Relaxed structures: In0.5625Al0.125Ga0.3125As/In0.25Al0.75As on InP(001)

Each layer is strained to the substrate's lattice, and an alloy is one quasirandom cell.

A superlattice of the two layers (Al19As48Ga9In20), relaxed in r2SCAN:
96
Lattice="8.3226 0 0 0 8.3226 0 0 0 34.6462" pbc="T T T"
Ga 8.3 4.182 0.716
Ga 4.184 8.303 0.744
Ga 4.185 4.178 0.758
In 8.307 8.308 0.763
As 2.076 4.249 2.083
As 6.25 4.166 2.107
As 6.13 0 2.215
As 2.195 8.223 2.192
In 2.116 2.11 3.615
Ga 2.122 6.199 3.617
In 6.199 2.119 3.722
In 6.209 6.207 3.727
As 0.14 6.241 5.076
As 0.036 2.076 5.169
As 4.025 6.126 5.196
As 4.114 2.186 5.289
In 0.081 4.18 6.696
Al 4.099 4.175 6.7
In 0.087 8.298 6.697
In 4.094 8.299 6.699
As 6.143 4.179 8.041
As 6.253 8.315 8.157
As 2.201 4.168 8.272
As 2.088 0.002 8.389
Ga 2.117 2.119 9.692
In 6.209 2.122 9.667
Al 2.114 6.213 9.682
In 6.207 6.209 9.672
As 0.108 2.19 11.098
As 0.101 6.131 11.069
As 4.054 2.074 11.204
As 4.058 6.249 11.177
Ga 0.068 4.179 12.543
Ga 4.105 4.178 12.53
In 0.062 8.306 12.535
Ga 4.094 8.303 12.575
As 6.234 4.163 13.786
As 6.15 0.001 13.903
As 2.106 4.245 13.992
As 2.168 8.226 14.107
In 6.199 2.123 15.415
In 6.207 6.202 15.417
In 2.124 2.111 15.526
Ga 2.128 6.198 15.516
As 0.065 6.134 16.882
As 8.283 2.185 16.972
As 4.112 6.221 17.016
As 4.205 2.09 17.106
Al 4.185 4.174 18.418
Al 8.296 4.179 18.377
Al 4.19 8.303 18.392
In 8.285 8.299 18.366
As 2.069 4.163 19.679
As 2.171 8.321 19.75
As 6.249 4.176 19.83
As 6.145 8.312 19.904
Al 6.228 2.096 21.249
Al 6.228 6.23 21.244
In 2.088 2.099 21.274
In 2.089 6.224 21.277
As 4.263 2.09 22.748
As 8.215 2.081 22.729
As 4.277 6.233 22.727
As 8.203 6.244 22.708
Al 4.204 4.175 24.072
Al 8.268 4.176 24.07
Al 4.207 8.309 24.076
Al 8.271 8.31 24.072
As 2.084 4.258 25.344
As 2.076 8.228 25.363
As 6.241 0.001 25.5
As 6.226 4.162 25.481
In 2.096 2.091 26.839
Al 6.225 2.093 26.841
Al 2.092 6.231 26.827
Al 6.227 6.232 26.84
As 8.308 6.149 28.164
As 4.174 6.251 28.235
As 4.273 2.072 28.324
As 8.209 2.174 28.252
Al 4.203 4.178 29.622
Al 8.263 4.181 29.65
Al 4.212 8.307 29.663
In 8.257 8.303 29.673
As 2.086 4.162 30.873
As 2.177 0.003 31.005
As 6.212 4.175 31.097
As 6.13 8.317 31.23
In 2.113 2.125 32.507
Al 6.203 2.121 32.544
In 2.116 6.202 32.502
Al 6.205 6.208 32.533
As 8.238 2.172 33.939
As 8.23 6.156 33.91
As 4.238 2.097 34.05
As 4.254 6.224 34.022
